NaMg2OH3 (P4/mmm)

NaMg2OH3 was derived from LiMg2OH3 (P4/mmm; itself a randomly generated crystal) by replacing Li by Na.

PBEsol: plane-wave DFT (VASP), gave the structure
HSE06@PBE: hybrid DFT (GPAW), at the PBEsol geometry
MACE-MPA-0: machine-learned potential, relaxed for itself

Computing times, on virtual CPUs of a shared server
Method | k-points | One run
PBEsol (VASP) | 9×9×9 | not given
HSE06@PBE (GPAW) | 5×5×5 | 5.5 min on 2 CPUs
MACE-MPA-0 | n/a | under 1 s on 1 CPU
One run is the wall time to compute the 7-atom cell from scratch, at fixed geometry with those k-points, plus any analysis of its bands, orbitals and charges, which differs between methods.

The HSE06@PBE k-mesh misses a band edge, which was reached by a step of 0.50 eV along the PBEsol bands.

{"space_group": "P4/mmm (No. 123)", "abc_angstrom": [4.204, 4.204, 4.306], "angles": [90, 90, 90], "sites": [["H", "1a", 0, 0, 0], ["H", "2e", 0, 0.5, 0.5], ["Na", "1d", 0.5, 0.5, 0.5], ["O", "1c", 0.5, 0.5, 0], ["Mg", "2f", 0, 0.5, 0]]}

Na has 4 H at 2.10 and 2 O at 2.15 Å; Mg has 4 H at 2.10 to 2.15 and 2 O at 2.10 Å.

Property | Method and value
Band gap (eV) | PBEsol gives 2.44, HSE06@PBE gives 3.74
Formation energy (eV/atom) | PBEsol gives −0.769, MACE-MPA-0 gives −0.810
Volume per atom (Å³) | PBEsol gives 10.87, MACE-MPA-0 gives 11.08
Bulk modulus (GPa) | MACE-MPA-0 gives 82
Harmonic-mean electron mass (m_e) | PBEsol gives 0.364
Harmonic-mean hole mass (m_e) | PBEsol gives 1.09

In PBEsol the gap is indirect; the valence edge is mainly H s; the conduction edge is mainly Mg s.

At 0 K, MACE-MPA-0 finds no imaginary vibration in a supercell of 56 atoms.